Relaxed structures from a DFT study of interstitial H in amorphous In-Ga-Zn oxide (In:Ga:Zn = 1:3:2)

They can include metastable forms and reference structures, such as a clean host or a free molecule. Learned potentials proposed many of the starting structures, and made any amorphous part.

A periodic cell (Ga36HIn12O96Zn24, charge +1), relaxed in HSE06:
169
Lattice="12.777 0 0 0 12.777 0 0 0 12.777" pbc="T T T"
O 2.805 7.164 0.247
O 10.319 9.028 0.158
O 10.359 1.157 0.316
Ga 6.812 2.544 0.326
O 0.556 9.417 0.276
O 8.743 11.281 0.356
O 0.596 12.583 0.363
O 5.199 8.355 0.713
Ga 2.365 5.103 0.78
O 3.591 0.852 1.026
O 1.429 3.192 1.065
O 3.191 10.103 1.127
Zn 1.398 10.958 1.098
O 9.826 6.263 1.239
Zn 8.27 5.08 1.313
In 11.783 5.653 1.274
O 5.784 11.401 1.292
Ga 7.385 12.256 1.258
Zn 1.665 1.049 1.441
Ga 6.82 7.855 1.617
Ga 3.527 8.37 1.554
O 6.645 6.017 1.687
Zn 4.245 2.71 1.793
O 3.785 4.659 1.834
Zn 11.386 0.565 1.905
O 1.008 5.846 1.87
In 9.747 10.015 1.893
O 6.212 2.462 2.065
In 4.044 11.892 2.341
O 11.221 11.439 2.398
Ga 0.461 3.344 2.642
O 8.098 8.935 2.595
O 8.606 3.802 2.713
O 11.533 4.058 2.7
O 0.255 1.5 2.761
O 1.939 12.053 2.842
O 8.046 11.998 2.95
In 5.036 5.851 3.085
O 3.348 7.434 3.088
O 10.23 1.293 3.307
Ga 10.116 3.064 3.373
Ga 7.064 3.188 3.507
O 6.007 7.845 3.52
O 3.372 2.313 3.623
O 11.013 9.109 3.559
O 5.249 0.032 3.816
O 3.82 10.31 3.756
In 1.643 6.355 3.923
Ga 11.829 10.778 3.985
O 1.163 4.151 4.115
O 12.317 6.459 4.232
Ga 6.685 11.81 4.172
Zn 1.151 0.791 4.302
O 5.983 4.441 4.262
H 9.72 9.496 4.313
Zn 9.301 0.092 4.383
Zn 4.452 8.672 4.386
Ga 7.442 8.79 4.378
Ga 2.361 11.053 4.512
Ga 2.898 3.735 4.63
O 0.652 10.313 4.668
Ga 11.207 7.804 4.847
O 7.785 2.291 4.949
O 3.509 5.449 4.858
Zn 4.232 1.183 4.963
O 9.032 9.751 4.965
O 10.346 3.595 5.168
Ga 11.535 5.042 5.199
O 6.445 10.25 5.154
O 10.151 6.373 5.378
O 10.889 11.798 5.358
O 2.588 12.775 5.4
O 7.71 12.517 5.606
O 12.732 1.322 5.785
O 1.721 7.361 5.774
O 7.515 7.652 5.938
Ga 8.829 3.265 6.166
Zn 6.043 4.47 6.156
O 4.61 8.11 6.243
Zn 1.004 9.09 6.221
O 5.372 2.246 6.285
O 2.512 3.13 6.334
O 2.692 10.39 6.331
O 11.296 8.886 6.374
Ga 10.105 10.389 6.438
Ga 6.937 1.234 6.547
Ga 0.716 2.779 6.61
O 12.536 4.389 6.608
O 7.966 4.814 6.609
Ga 8.794 6.452 6.602
In 3.3 6.455 6.863
Ga 6.97 11.091 6.871
Ga 11.846 0.137 6.969
Ga 6.23 8.109 7.133
Ga 2.383 12.121 7.219
O 8.322 2.053 7.463
Zn 3.965 2.654 7.545
Ga 3.861 9.54 7.494
O 8.584 10.507 7.518
O 5.055 5.36 7.553
O 0.602 12.027 7.64
O 6.258 12.605 7.701
O 5.797 9.849 7.815
O 10.99 11.357 7.932
O 3.256 0.789 8.045
O 9.544 7.084 8.105
O 0.634 9.139 8.124
O 10.962 1.321 8.155
Zn 0.312 5.075 8.298
Zn 11.228 8.021 8.26
O 0.761 2.35 8.397
O 3.15 8.114 8.378
O 2.098 5.79 8.575
O 3.426 11.035 8.662
O 6.502 7.517 8.834
Ga 12.585 10.663 8.754
Zn 4.728 12.539 8.873
Ga 1.428 7.624 9.008
Zn 9.157 1.432 9.08
O 12.451 6.771 9.134
Ga 5.833 5.812 9.201
Ga 11.887 2.38 9.321
Zn 2.265 1.763 9.404
O 3.89 3.22 9.43
In 9.47 10.763 9.414
Zn 8.45 7.182 9.686
O 11.21 9.501 9.71
O 7.478 5.255 9.796
Zn 6.226 9.436 9.803
O 12.381 4.094 9.862
Zn 3.039 4.952 10.125
O 8.259 9.233 10.144
O 6.956 2.334 10.187
O 9.741 2.938 10.275
O 8.83 12.626 10.332
In 2.615 10.18 10.385
O 0.659 11.211 10.367
O 4.904 0.684 10.629
Ga 5.178 2.577 10.576
Ga 8.085 3.754 10.572
O 4.668 5.874 10.593
O 1.564 8.393 10.7
In 11.556 5.724 10.818
O 4.489 9.103 10.839
Zn 6.866 0.151 10.948
O 12.306 1.558 10.937
O 9.729 6.586 11.065
O 6.477 10.985 11.193
O 2.18 1.622 11.286
Ga 12.739 12.621 11.442
O 11.108 11.657 11.502
Zn 4.465 7.36 11.732
In 11.821 9.675 11.689
In 0.681 3.156 11.834
O 1.961 4.815 11.751
O 3.296 11.563 11.759
Ga 3.528 0.58 11.957
Zn 7.947 9.84 11.968
Ga 9.634 12.618 12.09
Zn 10.201 2.866 12.245
O 12.371 6.9 12.349
O 5.156 2.869 12.368
Ga 1.181 7.788 12.413
O 8.187 3.694 12.514
O 11.629 4.187 12.476
In 4.911 10.366 12.483
Ga 9.454 7.423 12.655
O 7.444 0.812 12.771
O 7.742 8.088 12.758

A periodic cell (Ga36HIn12O96Zn24, charge +1), relaxed in r2SCAN:
169
Lattice="12.777 0 0 0 12.777 0 0 0 12.777" pbc="T T T"
O 7.438 0.838 0.004
O 10.371 9.048 0.053
O 2.88 7.209 0.246
O 10.376 1.139 0.301
O 8.758 11.275 0.332
O 0.725 12.575 0.327
Ga 6.825 2.565 0.351
O 0.468 9.26 0.66
Ga 2.37 5.068 0.831
O 5.198 8.413 0.762
O 3.61 0.863 1.021
O 1.43 3.242 1.094
O 3.162 10.156 1.146
Zn 1.399 11.008 1.21
Ga 7.422 12.262 1.244
Zn 8.244 5.105 1.32
O 9.766 6.323 1.258
H 12.58 9.036 1.343
O 5.804 11.421 1.329
In 11.715 5.681 1.363
Zn 1.704 1.055 1.473
Ga 6.824 7.884 1.582
Ga 3.521 8.424 1.594
O 1.003 6.042 1.747
O 6.613 6.042 1.653
Zn 4.266 2.705 1.8
Zn 11.361 0.559 1.908
O 3.775 4.648 1.899
In 9.767 9.971 1.883
O 6.218 2.456 2.091
O 11.34 11.42 2.204
In 4.066 11.914 2.39
O 8.044 8.967 2.533
O 11.504 3.993 2.634
Ga 0.42 3.292 2.661
O 8.597 3.84 2.736
O 0.266 1.459 2.77
O 8.089 11.965 2.932
O 1.965 12.083 2.899
In 5.04 5.885 3.116
O 3.297 7.493 3.13
O 11.283 8.989 3.155
O 10.223 1.291 3.304
Ga 10.092 3.062 3.403
Ga 7.063 3.194 3.534
O 3.369 2.292 3.634
O 5.999 7.823 3.569
O 3.861 10.319 3.825
Ga 11.846 10.676 3.812
O 5.284 0.039 3.862
In 1.527 6.427 3.894
O 1.166 4.209 4.045
O 12.163 6.472 4.1
Ga 6.715 11.771 4.146
Zn 1.14 0.737 4.334
O 5.971 4.439 4.287
Zn 9.335 0.029 4.355
Ga 7.545 8.683 4.381
Zn 4.473 8.662 4.455
Ga 2.896 3.76 4.579
Ga 10.845 7.905 4.641
O 0.655 10.326 4.626
Ga 2.374 11.03 4.585
O 3.502 5.475 4.819
O 9.281 9.058 4.935
Zn 4.249 1.195 5.002
O 7.81 2.295 4.962
O 6.58 10.189 5.123
O 10.729 11.559 5.062
O 10.386 3.59 5.189
Ga 11.491 5.131 5.229
O 2.613 0.015 5.447
O 10.059 6.343 5.367
O 7.723 12.501 5.587
O 12.729 1.327 5.823
O 1.628 7.302 5.819
O 7.33 7.494 5.961
Ga 8.865 3.256 6.193
Zn 6.068 4.464 6.182
O 11.449 8.826 6.246
Zn 0.783 9.022 6.152
Ga 10.103 10.224 6.224
O 5.393 2.26 6.301
O 2.509 3.26 6.34
O 4.441 8.096 6.382
O 2.6 10.387 6.39
Ga 6.967 1.224 6.532
Ga 0.716 2.835 6.614
O 12.55 4.461 6.614
Ga 8.731 6.452 6.615
O 7.965 4.772 6.678
In 3.227 6.33 6.796
Ga 6.998 11.066 6.848
Ga 11.94 0.239 7.15
Ga 6.144 8.08 7.174
Ga 2.443 12.174 7.277
O 8.638 10.427 7.385
O 8.351 2.027 7.476
Ga 3.797 9.584 7.544
Zn 3.99 2.752 7.551
O 5.017 5.339 7.566
O 6.325 12.596 7.717
O 5.788 9.851 7.792
O 11.048 11.403 7.761
O 0.682 12.137 7.809
O 3.307 0.904 8.05
O 9.526 7.127 8.087
Zn 11.233 8.026 8.147
O 0.556 9.117 8.103
O 10.956 1.383 8.232
Zn 0.325 5.14 8.309
O 0.751 2.376 8.396
O 2.112 5.932 8.618
O 3.499 11.166 8.649
Ga 12.583 10.68 8.714
O 3.033 8.476 8.805
O 6.447 7.519 8.886
Zn 4.794 12.634 8.881
Zn 9.138 1.459 9.122
Ga 1.33 7.707 9.113
Ga 5.81 5.796 9.228
O 12.396 6.784 9.169
In 9.47 10.786 9.284
Zn 2.281 1.829 9.404
Ga 11.887 2.434 9.385
O 3.905 3.311 9.454
O 11.169 9.534 9.593
Zn 8.423 7.233 9.663
O 7.47 5.252 9.78
Zn 6.217 9.481 9.801
O 12.464 4.127 9.907
O 8.239 9.278 10.077
O 6.98 2.339 10.222
Zn 3.03 5.01 10.178
O 9.784 2.985 10.296
In 2.68 10.096 10.323
O 8.887 12.626 10.32
O 0.668 11.115 10.395
Ga 5.182 2.631 10.614
Ga 8.106 3.782 10.591
O 4.672 5.89 10.648
O 4.906 0.744 10.654
In 11.486 5.7 10.838
Zn 6.898 0.203 10.948
O 1.226 8.491 10.909
O 4.56 9.109 10.912
O 12.34 1.54 10.957
O 9.654 6.56 11.048
O 6.492 11.053 11.177
O 2.222 1.717 11.292
Ga 0.006 12.585 11.436
In 11.942 9.556 11.548
O 11.193 11.59 11.536
O 3.297 11.555 11.702
O 1.917 4.921 11.788
Zn 4.571 7.373 11.804
Ga 3.501 0.569 11.942
In 0.675 3.185 11.854
Zn 7.969 9.876 11.913
Ga 9.718 12.557 12.071
Zn 10.184 2.869 12.303
O 5.177 2.962 12.404
O 12.236 6.939 12.381
O 8.214 3.712 12.538
O 11.605 4.204 12.506
In 4.931 10.43 12.497
Ga 9.449 7.456 12.623
Ga 1.155 7.553 12.553
O 7.726 8.117 12.694

A periodic cell (Ga36HIn12O96Zn24, charge +1), relaxed in HSE06:
169
Lattice="12.777 0 0 0 12.777 0 0 0 12.777" pbc="T T T"
O 7.427 0.824 0.013
O 10.415 9.036 0.052
O 2.853 7.208 0.243
O 10.365 1.132 0.3
O 8.761 11.263 0.331
O 0.747 12.569 0.321
Ga 6.826 2.554 0.355
O 0.46 9.27 0.632
Ga 2.362 5.063 0.839
O 5.203 8.393 0.75
O 3.615 0.845 1.021
O 1.431 3.224 1.105
O 3.172 10.132 1.143
O 9.8 6.306 1.234
Zn 1.419 11.002 1.199
Ga 7.411 12.237 1.237
Zn 8.259 5.109 1.328
In 11.736 5.643 1.34
H 12.566 9.038 1.298
O 5.792 11.405 1.312
Zn 1.71 1.035 1.499
Ga 6.834 7.887 1.579
Ga 3.53 8.402 1.586
O 6.631 6.053 1.665
Zn 4.275 2.708 1.799
O 1.002 5.986 1.794
Zn 11.335 0.554 1.922
O 3.79 4.662 1.878
In 9.777 9.946 1.866
O 6.23 2.479 2.096
O 11.313 11.409 2.21
In 4.066 11.89 2.385
O 8.049 8.975 2.531
O 11.512 3.981 2.628
Ga 0.426 3.284 2.67
O 0.264 1.452 2.787
O 8.608 3.853 2.752
O 8.06 11.981 2.927
O 1.977 12.071 2.884
In 5.044 5.886 3.099
O 3.304 7.47 3.116
O 11.267 8.976 3.161
O 10.217 1.304 3.317
Ga 10.098 3.072 3.415
Ga 7.069 3.218 3.537
O 3.389 2.316 3.631
O 5.997 7.83 3.563
O 3.844 10.307 3.824
Ga 11.828 10.657 3.81
O 5.259 0.014 3.856
In 1.529 6.405 3.905
O 1.159 4.187 4.066
O 12.178 6.472 4.15
Ga 6.705 11.78 4.148
Zn 9.326 0.019 4.339
O 5.981 4.471 4.283
Zn 1.098 0.727 4.362
Zn 4.457 8.646 4.447
Ga 7.536 8.685 4.377
Ga 2.889 3.756 4.592
Ga 10.846 7.891 4.646
O 0.643 10.346 4.622
Ga 2.368 11.034 4.577
O 3.491 5.469 4.828
O 9.269 9.018 4.947
Zn 4.243 1.193 4.983
O 7.8 2.325 4.97
O 10.692 11.526 5.036
O 6.593 10.2 5.123
O 10.387 3.598 5.2
Ga 11.492 5.132 5.255
O 2.59 0.014 5.438
O 10.059 6.336 5.375
O 7.704 12.519 5.579
O 1.654 7.317 5.802
O 12.712 1.33 5.858
O 7.312 7.491 5.96
Zn 0.776 9.022 6.137
Ga 8.861 3.267 6.197
Zn 6.082 4.5 6.177
O 11.44 8.83 6.238
Ga 10.086 10.208 6.205
O 5.389 2.247 6.296
O 2.503 3.239 6.342
O 4.436 8.104 6.39
O 2.6 10.401 6.386
Ga 6.967 1.234 6.535
Ga 0.714 2.838 6.628
O 12.552 4.46 6.63
Ga 8.726 6.468 6.608
O 7.974 4.784 6.689
In 3.232 6.34 6.789
Ga 6.998 11.078 6.842
Ga 11.947 0.259 7.199
Ga 6.139 8.091 7.173
Ga 2.438 12.175 7.269
O 8.643 10.452 7.374
O 8.358 2.029 7.47
Zn 3.991 2.737 7.544
Ga 3.791 9.594 7.538
O 5.019 5.36 7.564
O 6.334 12.6 7.719
O 5.785 9.859 7.783
O 11.054 11.42 7.761
O 0.689 12.146 7.827
O 3.305 0.896 8.042
O 9.518 7.154 8.072
O 0.535 9.121 8.091
Zn 11.233 8.035 8.152
O 10.961 1.394 8.271
Zn 0.331 5.151 8.318
O 0.752 2.379 8.408
O 2.119 5.953 8.607
O 3.496 11.17 8.643
Ga 12.58 10.688 8.708
O 3.013 8.508 8.803
O 6.447 7.53 8.88
Zn 4.791 12.635 8.869
Zn 9.133 1.479 9.134
Ga 1.324 7.722 9.098
Ga 5.816 5.81 9.224
O 12.4 6.793 9.174
In 9.465 10.796 9.265
Zn 2.288 1.821 9.403
Ga 11.901 2.446 9.404
O 3.911 3.296 9.454
O 11.163 9.562 9.593
Zn 8.435 7.237 9.66
O 7.465 5.265 9.8
Zn 6.214 9.48 9.795
O 12.462 4.138 9.907
O 8.245 9.295 10.066
O 6.974 2.35 10.225
Zn 3.038 5.003 10.171
O 9.765 2.999 10.306
In 2.681 10.109 10.31
O 8.888 12.613 10.322
O 0.66 11.124 10.394
Ga 5.18 2.614 10.618
Ga 8.091 3.79 10.606
O 4.672 5.896 10.632
O 4.907 0.731 10.656
In 11.505 5.699 10.843
O 1.215 8.515 10.889
O 4.547 9.108 10.909
Zn 6.893 0.186 10.963
O 12.352 1.555 10.973
O 9.69 6.577 11.039
O 6.481 11.034 11.187
O 2.223 1.694 11.29
Ga 0.017 12.6 11.443
In 11.941 9.608 11.53
O 11.205 11.614 11.547
O 3.297 11.542 11.7
O 1.939 4.882 11.795
Zn 4.559 7.37 11.796
Ga 3.501 0.556 11.949
In 0.694 3.173 11.872
Zn 7.967 9.872 11.903
Ga 9.714 12.551 12.073
Zn 10.185 2.863 12.295
O 5.182 2.942 12.403
O 12.28 6.89 12.393
O 8.204 3.707 12.546
O 11.622 4.185 12.495
Ga 1.155 7.593 12.519
In 4.918 10.415 12.491
Ga 9.48 7.454 12.619
O 7.764 8.12 12.707

A periodic cell (Ga36HIn12O96Zn24, charge +1), relaxed in r2SCAN:
169
Lattice="12.777 0 0 0 12.777 0 0 0 12.777" pbc="T T T"
O 2.867 7.161 0.217
O 10.346 9.024 0.188
O 10.405 1.157 0.338
Ga 6.849 2.528 0.313
O 0.596 9.405 0.305
O 8.776 11.257 0.394
O 0.559 12.571 0.369
Ga 2.432 5.087 0.736
O 5.24 8.359 0.709
O 3.611 0.857 1.011
O 1.482 3.169 1.036
O 3.216 10.108 1.113
Zn 1.401 10.952 1.125
Zn 8.3 5.065 1.29
In 11.822 5.64 1.271
O 9.851 6.252 1.265
O 5.818 11.396 1.304
Ga 7.425 12.24 1.28
Zn 1.687 1.024 1.408
Ga 3.563 8.373 1.537
Ga 6.848 7.84 1.623
O 6.676 5.994 1.677
Zn 4.266 2.693 1.779
O 3.823 4.639 1.831
O 1.082 5.876 1.785
Zn 11.433 0.524 1.913
O 6.23 2.413 2.048
In 9.801 9.949 1.99
In 4.065 11.896 2.335
O 11.251 11.403 2.438
O 11.555 3.94 2.541
Ga 0.496 3.295 2.609
O 8.131 8.893 2.622
O 0.3 1.456 2.75
O 8.622 3.761 2.673
O 1.954 12.026 2.833
O 8.082 11.976 2.979
In 5.077 5.84 3.091
O 3.388 7.441 3.078
O 10.291 1.272 3.331
Ga 10.152 3.045 3.325
Ga 7.089 3.146 3.486
O 6.046 7.825 3.533
O 11.252 8.942 3.525
O 3.401 2.291 3.609
H 11.911 7.191 3.723
O 5.278 0.039 3.823
In 1.69 6.331 3.846
O 3.856 10.312 3.757
O 12.255 6.285 3.868
Ga 11.831 10.715 4.024
O 1.195 4.152 4.061
Ga 6.699 11.791 4.181
Zn 1.161 0.766 4.306
O 6.008 4.394 4.255
Zn 9.3 0.118 4.396
Zn 4.502 8.681 4.374
Ga 7.494 8.775 4.414
Ga 2.385 11.037 4.52
Ga 2.927 3.723 4.602
O 0.664 10.358 4.738
O 3.54 5.445 4.834
O 7.825 2.229 4.918
Zn 4.243 1.172 4.97
Ga 10.466 8.279 5.046
O 10.33 3.692 5.106
O 9.124 9.541 5.077
Ga 11.471 5.17 5.2
O 6.47 10.223 5.159
O 2.606 0.004 5.395
O 10.151 6.506 5.418
O 10.872 11.816 5.374
O 7.73 12.482 5.626
O 1.611 7.297 5.724
O 12.727 1.362 5.754
O 7.476 7.567 5.964
Ga 8.858 3.216 6.139
Zn 6.025 4.418 6.153
O 4.582 8.094 6.219
Zn 0.921 9.047 6.205
O 5.381 2.263 6.275
O 2.514 3.173 6.323
O 2.708 10.384 6.328
Ga 6.932 1.211 6.538
O 12.542 4.483 6.533
O 11.278 9.032 6.541
Ga 10.047 10.528 6.519
Ga 0.704 2.834 6.566
O 7.966 4.746 6.598
Ga 8.746 6.385 6.667
In 3.27 6.437 6.828
Ga 6.94 11.071 6.894
Ga 11.857 0.191 6.975
Ga 6.186 8.053 7.145
Ga 2.387 12.11 7.215
O 8.318 2.031 7.453
Zn 3.956 2.647 7.533
O 5.077 5.378 7.53
Ga 3.847 9.531 7.503
O 8.552 10.581 7.61
O 0.602 12.058 7.64
O 6.202 12.602 7.672
O 5.784 9.817 7.82
O 3.244 0.801 8.039
O 10.98 11.46 8.008
O 10.935 1.41 8.092
O 9.543 7.01 8.146
O 0.726 9.193 8.133
Zn 0.298 5.102 8.26
Zn 11.177 8.03 8.298
O 0.733 2.386 8.354
O 3.174 8.074 8.374
O 2.092 5.774 8.551
Ga 12.584 10.676 8.741
O 3.421 11.038 8.668
O 6.504 7.509 8.861
Zn 4.709 12.541 8.884
Ga 1.435 7.635 9.005
Zn 9.151 1.42 9.073
O 12.454 6.8 9.107
Ga 5.84 5.79 9.199
Ga 11.845 2.426 9.31
Zn 2.222 1.775 9.371
O 3.907 3.229 9.408
In 9.499 10.793 9.501
Zn 8.437 7.187 9.725
O 11.229 9.491 9.709
O 12.407 4.124 9.834
O 7.499 5.246 9.78
Zn 6.253 9.436 9.807
Zn 3.043 4.952 10.087
O 6.994 2.329 10.174
O 8.282 9.216 10.169
O 9.793 2.935 10.257
In 2.603 10.184 10.399
O 0.644 11.205 10.383
O 8.824 12.67 10.354
O 4.933 0.694 10.614
Ga 5.208 2.595 10.552
Ga 8.129 3.752 10.558
O 4.678 5.849 10.597
O 1.561 8.383 10.711
In 11.565 5.74 10.804
O 4.503 9.106 10.823
Zn 6.875 0.152 10.939
O 12.304 1.56 10.902
O 9.723 6.573 11.08
O 6.517 10.985 11.191
O 2.193 1.628 11.255
Ga 12.704 12.62 11.437
O 11.068 11.645 11.479
O 1.983 4.825 11.717
Zn 4.488 7.363 11.702
In 11.856 9.658 11.702
In 0.699 3.156 11.807
O 3.315 11.58 11.752
Ga 3.552 0.599 11.934
Zn 7.982 9.832 12.002
Ga 9.615 12.633 12.13
Zn 10.241 2.859 12.255
O 12.368 6.929 12.341
O 5.186 2.859 12.355
O 11.652 4.196 12.437
Ga 1.21 7.765 12.434
O 8.231 3.68 12.501
In 4.939 10.371 12.476
Ga 9.486 7.418 12.678
O 7.505 0.794 12.771
O 7.765 8.071 12.763

A periodic cell (Ga36HIn12O96Zn24, charge +1), relaxed in HSE06:
169
Lattice="12.777 0 0 0 12.777 0 0 0 12.777" pbc="T T T"
O 7.486 0.785 0.006
O 2.846 7.159 0.212
O 10.367 9.017 0.193
O 10.393 1.15 0.338
Ga 6.842 2.521 0.319
O 0.586 9.412 0.266
O 8.781 11.25 0.387
O 0.588 12.568 0.362
Ga 2.427 5.091 0.741
O 5.242 8.346 0.698
O 3.618 0.84 1.013
O 1.479 3.152 1.053
O 3.221 10.083 1.108
Zn 1.418 10.942 1.103
O 9.876 6.238 1.244
Zn 8.306 5.07 1.299
In 11.835 5.612 1.252
O 5.811 11.38 1.292
Ga 7.42 12.218 1.27
Zn 1.695 0.996 1.451
Ga 3.57 8.351 1.527
Ga 6.853 7.843 1.62
O 6.684 6.005 1.683
Zn 4.269 2.696 1.779
O 3.833 4.652 1.812
O 1.077 5.849 1.805
Zn 11.405 0.526 1.93
In 9.807 9.928 1.982
O 6.235 2.443 2.053
In 4.067 11.871 2.328
O 11.225 11.392 2.445
O 11.558 3.934 2.539
Ga 0.495 3.288 2.618
O 8.137 8.896 2.618
O 8.627 3.783 2.695
O 0.294 1.45 2.774
O 1.968 12.017 2.814
O 8.063 11.982 2.97
In 5.08 5.842 3.074
O 3.395 7.418 3.064
O 10.274 1.289 3.337
Ga 10.151 3.06 3.339
Ga 7.087 3.174 3.491
O 6.048 7.836 3.521
O 11.245 8.929 3.523
O 3.418 2.317 3.61
H 11.913 7.171 3.723
O 5.255 0.014 3.817
O 3.838 10.3 3.751
In 1.697 6.319 3.853
O 12.271 6.283 3.908
Ga 11.818 10.696 4.022
O 1.193 4.145 4.065
Ga 6.695 11.803 4.178
Zn 1.113 0.765 4.347
O 6.013 4.429 4.254
Zn 9.315 0.083 4.376
Zn 4.496 8.672 4.364
Ga 7.49 8.778 4.407
Ga 2.379 11.045 4.507
Ga 2.917 3.723 4.614
O 0.66 10.366 4.726
O 3.528 5.44 4.845
Zn 4.236 1.172 4.949
O 7.805 2.263 4.927
Ga 10.466 8.27 5.044
O 10.329 3.699 5.118
O 9.12 9.517 5.079
Ga 11.471 5.171 5.218
O 6.484 10.235 5.153
O 10.854 11.787 5.345
O 2.581 0.004 5.386
O 10.151 6.503 5.424
O 7.718 12.501 5.612
O 1.634 7.307 5.709
O 12.698 1.366 5.797
O 7.468 7.567 5.957
Ga 8.849 3.228 6.14
Zn 6.033 4.441 6.151
O 4.585 8.104 6.218
Zn 0.937 9.052 6.194
O 5.378 2.257 6.27
O 2.501 3.146 6.32
O 2.71 10.398 6.323
Ga 6.934 1.222 6.534
O 12.542 4.484 6.543
O 11.268 9.029 6.534
Ga 10.048 10.521 6.503
Ga 0.695 2.838 6.589
O 7.971 4.758 6.614
Ga 8.742 6.398 6.665
In 3.273 6.453 6.826
Ga 6.942 11.084 6.881
Ga 11.861 0.204 7.033
Ga 6.186 8.065 7.138
Ga 2.383 12.109 7.208
O 8.33 2.028 7.443
Zn 3.953 2.633 7.525
O 5.074 5.394 7.53
Ga 3.85 9.54 7.492
O 8.559 10.606 7.592
O 0.608 12.064 7.657
O 6.207 12.606 7.664
O 5.787 9.826 7.807
O 3.242 0.788 8.033
O 10.987 11.459 7.991
O 10.94 1.405 8.147
O 9.539 7.032 8.135
O 0.705 9.19 8.121
Zn 0.295 5.12 8.268
Zn 11.181 8.04 8.302
O 3.16 8.086 8.347
O 0.735 2.391 8.373
O 2.093 5.789 8.546
Ga 12.587 10.677 8.744
O 3.421 11.032 8.665
O 6.504 7.518 8.85
Zn 4.71 12.539 8.873
Ga 1.435 7.646 8.995
Zn 9.138 1.446 9.091
O 12.457 6.813 9.12
Ga 5.842 5.805 9.194
Ga 11.858 2.435 9.334
Zn 2.233 1.767 9.373
O 3.91 3.212 9.406
In 9.49 10.801 9.474
Zn 8.448 7.187 9.722
O 11.225 9.521 9.715
O 12.383 4.14 9.822
O 7.489 5.259 9.8
Zn 6.25 9.436 9.799
Zn 3.045 4.943 10.081
O 6.988 2.342 10.173
O 8.289 9.233 10.157
O 9.77 2.949 10.276
In 2.61 10.194 10.393
O 0.653 11.217 10.375
O 8.829 12.654 10.361
O 4.933 0.68 10.616
Ga 5.205 2.576 10.553
Ga 8.11 3.763 10.579
O 4.671 5.856 10.579
O 1.589 8.391 10.694
In 11.576 5.74 10.809
O 4.5 9.107 10.821
O 12.32 1.574 10.924
Zn 6.874 0.134 10.962
O 9.749 6.589 11.076
O 6.508 10.968 11.2
O 2.196 1.607 11.256
Ga 12.73 12.631 11.441
O 11.093 11.666 11.49
O 1.998 4.79 11.726
Zn 4.472 7.362 11.691
In 11.838 9.695 11.701
In 0.718 3.138 11.837
O 3.321 11.567 11.755
Ga 3.552 0.586 11.942
Zn 7.981 9.827 11.992
Ga 9.625 12.621 12.129
Zn 10.242 2.854 12.25
O 12.398 6.894 12.343
O 5.187 2.841 12.351
O 11.669 4.18 12.43
Ga 1.207 7.78 12.406
O 8.214 3.679 12.513
In 4.933 10.356 12.474
Ga 9.503 7.416 12.676
O 7.789 8.073 12.772
